Relaxed surfaces of HgY3Se2 (P-3m1)

Miller indices refer to the conventional cell with roughly a = 4.0 Å, c = 10.7 Å. A slab's termination, or an adsorbate's site, needn't be the most stable one. Unless it was free, the lattice is the bulk crystal's, which may come from another functional.

A (02-21) slab (14 Hg, 28 Se and 42 Y atoms), relaxed in r2SCAN+rVV10 with the first 30 atoms held:
84
Lattice="4.0106 0 0 0 43.6387 0 0 0 27.3352" pbc="T T F"
Y 2.005 13.85 11.928
Y 0 35.669 11.928
Y 0 6.422 11.953
Y 0 20.814 11.978
Y 2.005 28.242 11.953
Y 2.005 42.634 11.978
Hg 0 1.106 12.81
Se 2.005 8.275 12.827
Se 0 15.756 12.794
Hg 2.005 22.925 12.81
Se 0 30.094 12.827
Se 2.005 37.575 12.794
Y 2.005 3.217 13.643
Y 0 25.036 13.643
Y 0 10.181 13.692
Y 2.005 17.609 13.668
Y 2.005 32 13.692
Y 0 39.428 13.668
Se 0 5.123 14.508
Hg 2.005 12.292 14.525
Se 0 19.461 14.542
Se 2.005 26.942 14.508
Hg 0 34.111 14.525
Se 2.005 41.28 14.542
Y 2.005 6.975 15.382
Y 0 14.403 15.357
Y 2.005 21.367 15.407
Y 0 28.795 15.382
Y 2.005 36.222 15.357
Y 0 43.186 15.407
Se 0 4.175 7.669
Se 2.005 25.947 7.671
Hg 0 33.222 7.75
Y 2.005 5.777 8.642
Y 0 27.56 8.628
Y 2.005 20.106 8.705
Y 2.005 35.232 8.717
Y 0 41.985 8.717
Y 0 13.274 8.755
Se 2.005 15.217 9.201
Se 0 37.143 9.236
Se 0 7.779 9.308
Se 2.005 29.535 9.31
Hg 2.005 0.488 9.43
Hg 0 22.275 9.398
Y 0 2.675 10.065
Y 2.005 24.461 10.07
Y 0 17.032 10.181
Y 2.005 38.888 10.219
Y 2.005 9.64 10.284
Y 0 31.39 10.284
Se 2.005 4.533 11.101
Hg 0 11.7 11.118
Se 0 26.338 11.098
Hg 2.005 33.513 11.069
Se 2.005 18.869 11.177
Se 0 40.713 11.182
Hg 2.005 1.698 16.217
Se 0 8.865 16.234
Se 2.005 16.323 16.153
Se 2.005 30.698 16.237
Se 0 38.167 16.158
Hg 0 23.524 16.266
Y 0 3.758 17.051
Y 0 18.148 17.116
Y 2.005 25.647 17.051
Y 2.005 40.004 17.154
Y 2.005 10.723 17.27
Y 0 32.575 17.266
Hg 0 12.91 17.905
Hg 2.005 34.762 17.937
Se 2.005 5.619 18.028
Se 0 27.502 18.025
Se 2.005 19.893 18.099
Se 0 41.819 18.134
Y 2.005 0.124 18.58
Y 2.005 15.052 18.619
Y 0 21.804 18.618
Y 0 36.931 18.631
Y 0 7.621 18.693
Y 2.005 29.476 18.708
Hg 2.005 23.815 19.585
Se 2.005 9.223 19.666
Se 0 31.089 19.664

A (10-13) slab (5 Hg, 10 Se and 15 Y atoms), relaxed in r2SCAN+rVV10 with the first 11 atoms held:
30
Lattice="4.0106 0 0 2.0053 14.986 0 0 0 27.4742" pbc="T T F"
Se 4.011 1.046 11.884
Y 2.005 13.169 12.335
Hg 2.005 10.156 12.643
Y 2.005 7.143 12.95
Se 2.005 4.28 13.401
Y 2.005 1.455 13.891
Se 4.011 13.617 14.38
Y 4.011 10.753 14.832
Hg 4.011 7.741 15.139
Y 4.011 4.728 15.446
Se 4.011 1.865 15.898
Hg 2.005 14.825 7.75
Y 2.005 11.804 8.186
Se 2.005 9.006 8.32
Y 2.005 6.334 9.15
Se 2.005 3.518 9.325
Y 2.005 0.693 9.85
Hg 4.011 12.593 10.171
Y 4.011 9.534 10.404
Se 4.011 6.709 10.995
Y 4.011 3.874 11.347
Y 2.005 14.009 16.456
Se 2.005 11.15 16.796
Y 2.005 8.293 17.351
Hg 2.005 5.151 17.731
Y 2.005 2.175 17.834
Se 4.011 14.367 18.488
Y 4.011 11.518 18.656
Se 4.011 8.815 19.443
Y 4.011 6.033 19.592
